Relaxed structures: RaAs2O6

In RaAs2O6, every As atom was replaced by P or Bi. Each began in the structure of RaAs2O6, and the atoms and the lattice relaxed within its symmetry.

RaAs2O6 (P-31m), relaxed in r2SCAN+D3(BJ):
{"group": "P-31m", "cell": {"a": 4.9, "c": 6.028}, "sites": [["As", "2d", "1/3", "2/3", 0.5], ["O", "6k", 0, 0.3889, 0.3266], ["Ra", "1a", 0, 0, 0]]}

RaP2O6 (P-31m), relaxed in r2SCAN+D3(BJ):
{"group": "P-31m", "cell": {"a": 4.565, "c": 6.033}, "sites": [["O", "6k", 0, 0.3875, 0.3408], ["P", "2d", "1/3", "2/3", 0.5], ["Ra", "1a", 0, 0, 0]]}

RaBi2O6 (P-31m), relaxed in r2SCAN+D3(BJ):
{"group": "P-31m", "cell": {"a": 5.612, "c": 5.919}, "sites": [["Bi", "2d", "1/3", "2/3", 0.5], ["O", "6k", 0, 0.3852, 0.2984], ["Ra", "1a", 0, 0, 0]]}

RaP2O6 (P-31m), held on the lattice of RaAs2O6, relaxed in r2SCAN:
{"group": "P-31m", "cell": {"a": 4.91, "c": 6.049}, "sites": [["O", "6k", 0, 0.401, 0.3381], ["P", "2d", "1/3", "2/3", 0.5], ["Ra", "1a", 0, 0, 0]]}

RaP2O6 (P-31m), held on the lattice of RaAs2O6, relaxed in r2SCAN+D3(BJ):
{"group": "P-31m", "cell": {"a": 4.899, "c": 6.029}, "sites": [["O", "6k", 0, 0.4008, 0.3377], ["P", "2d", "1/3", "2/3", 0.5], ["Ra", "1a", 0, 0, 0]]}
